Relaxed structures from a DFT study of the aqueous cleavage of the Si-Ge bond of Si(GeH3)(OH)2-GeH3 (a cluster model of SiGe) by two HF; 3 further explicit waters, its parts already together

They can include metastable forms and fragments. Learned potentials proposed many of the starting structures.

The reactants' complex (2 F, 2 Ge, 16 H, 5 O and 1 Si atoms, singlet), relaxed in B3LYP-D4 in a continuum of water:
26
pbc="F F F"
O -1.134 0.689 0.381
Si 0.024 1.219 -0.684
O 0.596 -0.057 -1.605
Ge -0.888 2.887 -2.144
Ge 1.871 1.906 0.667
F -2.971 -0.966 -0.485
F -2.088 -3.011 0.063
O -0.321 -0.6 2.647
O 0.034 -2.776 1.334
O 1.826 -2.193 -0.404
H -1.884 0.133 0.041
H 0.096 -0.339 -2.388
H 0.195 3.434 -3.097
H -1.453 4.066 -1.327
H -2.031 2.298 -2.999
H 2.435 0.7 1.449
H 2.996 2.493 -0.209
H 1.43 2.981 1.68
H -2.563 -1.941 -0.232
H 1.448 -1.412 -0.877
H -0.637 -0.041 1.894
H 0.526 -0.208 2.914
H -0.842 -2.894 0.808
H -0.08 -1.932 1.911
H 2.641 -1.871 0.013
H 0.775 -2.564 0.652

The products' complex (2 F, 2 Ge, 16 H, 5 O and 1 Si atoms, singlet), relaxed in B3LYP-D4 in a continuum of water:
26
pbc="F F F"
O -0.557 1.818 -0.696
Si 0.673 1.724 0.384
O 1.669 0.477 0.063
Ge -0.225 1.752 2.584
Ge 0.653 -2.358 1.867
F -1.489 -2.023 -1.478
F 1.589 3.062 0.215
O 0.993 -1.055 -2.043
O 0.026 1.25 -3.207
O -2.469 -0.121 -0.354
H -0.352 1.693 -1.675
H -0.565 -1.508 1.483
H -0.633 3.19 2.96
H -1.471 0.851 2.653
H 0.815 1.25 3.602
H 1.381 -2.829 0.598
H 1.611 -1.526 2.735
H 0.185 -3.589 2.668
H -1.908 -1.229 -0.986
H 1.458 -0.14 -0.689
H 0.153 -1.531 -1.858
H 1.615 -1.722 -2.372
H 0.474 0.399 -2.991
H 0.713 1.811 -3.599
H -2.501 -0.282 0.604
H -1.839 0.635 -0.467

An intermediate (2 F, 2 Ge, 16 H, 5 O and 1 Si atoms, singlet), relaxed in B3LYP-D4 in a continuum of water:
26
pbc="F F F"
O 0.142 -1.181 -0.202
Si -0.926 -0.02 -1.249
O -2.222 -0.393 -0.208
Ge 0.524 1.807 -0.666
Ge -0.585 -1.386 -3.197
F -1.939 1.084 -2.16
F 2.478 -1.592 -0.861
O 0.419 -0.619 2.278
O 2.264 1.147 2.688
O -1.96 0.291 2.426
H -0.242 -2.074 -0.151
H -2.147 0.084 1.474
H 0.652 2.831 -1.819
H -0.056 2.587 0.541
H 1.966 1.409 -0.27
H 0.638 -0.895 -4.011
H -0.308 -2.872 -2.859
H -1.79 -1.358 -4.17
H -0.497 -0.191 2.464
H -2.016 1.257 2.495
H 0.379 -0.848 1.271
H 1.15 0.075 2.431
H 2.524 1.518 1.828
H -3.057 -0.004 -0.513
H 3.076 0.756 3.05
H 1.53 -1.412 -0.609

An intermediate (2 F, 2 Ge, 16 H, 5 O and 1 Si atoms, singlet), relaxed in B3LYP-D4 in a continuum of water:
26
pbc="F F F"
O -0.395 1.933 -1.174
Si 0.718 1.845 0.055
O 1.519 0.451 -0.185
Ge -0.235 2.109 2.218
Ge 1.023 -1.926 1.924
F -0.16 -1.726 -3.033
F 1.763 3.054 -0.229
O 1.963 -0.842 -2.48
O -2.313 -1.164 0.513
O -1.789 -0.224 -1.772
H -0.903 2.752 -1.305
H 1.424 -0.307 0.515
H -0.917 3.487 2.309
H -1.285 1.009 2.446
H 0.86 2.004 3.292
H 0.805 -1.722 3.487
H -0.398 -2.637 1.683
H 1.829 -3.294 2.043
H -1.173 -0.846 -2.276
H 1.845 -0.31 -1.644
H 2.269 -0.219 -3.16
H 0.818 -1.322 -2.803
H -2.431 -0.417 1.124
H -1.564 -1.674 0.891
H -1.993 -0.639 -0.835
H -1.278 0.625 -1.604

An intermediate (2 F, 2 Ge, 16 H, 5 O and 1 Si atoms, singlet), relaxed in B3LYP-D4 in a continuum of water:
26
pbc="F F F"
O -0.869 0.029 0.173
Si 0.763 -0.088 1.421
O 1.611 -0.527 0.024
Ge 0.419 2.25 1.853
Ge -0.501 -1.773 2.567
F 0.031 -1.56 -3.498
F 2.149 -0.217 2.422
O 1.138 0.292 -2.487
O -0.798 2.06 -1.65
O -1.423 -2.135 -1.259
H -0.893 0.778 -0.476
H 2.551 -0.705 0.187
H 0.878 3.11 0.65
H -1.067 2.59 2.102
H 1.22 2.725 3.085
H -0.98 -2.889 1.609
H 0.313 -2.448 3.694
H -1.766 -1.165 3.214
H -0.909 -2.052 -2.093
H 1.361 -0.012 -1.565
H 0.472 1.004 -2.341
H 0.525 -0.732 -3.072
H -0.499 2.891 -1.246
H -1.598 2.283 -2.152
H -1.055 -2.91 -0.805
H -1.072 -0.799 -0.359
